Relaxed surfaces of TaVC (P2/m)

Miller indices refer to the conventional cell with roughly a = 5.2 Å, b = 3.0 Å, c = 4.7 Å, beta = 90.0°. A slab's termination, or an adsorbate's site, needn't be the most stable one. Unless it was free, the lattice is the bulk crystal's, which may come from another functional.

A (001) slab (6 C, 6 Ta and 6 V atoms), relaxed in r2SCAN+rVV10:
18
Lattice="3.0244 0 0 0 5.1305 0 0 0 26.9385" pbc="T T F"
Ta 0 1.472 7.494
V 1.512 4.001 7.667
C 1.512 2.297 8.746
C 0 4.87 8.678
V 1.512 0.582 9.805
Ta 0 3.19 10.027
Ta 0 1.096 12.179
V 1.512 3.693 12.381
C 1.512 1.976 13.469
C 0 4.541 13.469
V 1.512 0.258 14.557
Ta 0 2.856 14.759
Ta 0 0.762 16.911
V 1.512 3.369 17.133
C 1.512 1.655 18.192
C 0 4.213 18.261
V 1.512 5.081 19.272
Ta 0 2.48 19.444

A (201) slab (10 C, 10 Ta and 10 V atoms), relaxed in r2SCAN+rVV10:
30
Lattice="3.0244 0 0 0 10.4949 0 0 0 24.7289" pbc="T T F"
C 1.512 3.012 7.602
Ta 0 4.501 7.622
C 0 8.293 7.626
V 1.512 9.637 7.642
Ta 0 1.512 8.012
V 1.512 6.979 8.046
V 1.512 3.287 9.791
Ta 0 8.702 9.823
C 1.512 7.153 10.05
C 0 1.913 10.066
V 1.512 0.565 10.34
Ta 0 5.616 10.276
Ta 0 2.347 12.131
V 1.512 7.41 12.066
C 1.512 0.808 12.364
C 0 6.055 12.364
Ta 0 9.763 12.598
V 1.512 4.7 12.663
V 1.512 1.05 14.389
Ta 0 6.493 14.453
C 1.512 4.956 14.679
C 0 10.197 14.663
Ta 0 3.408 14.906
V 1.512 8.822 14.937
Ta 0 0.103 16.717
V 1.512 5.131 16.683
V 1.512 2.473 17.087
C 0 3.817 17.103
Ta 0 7.609 17.107
C 1.512 9.098 17.127
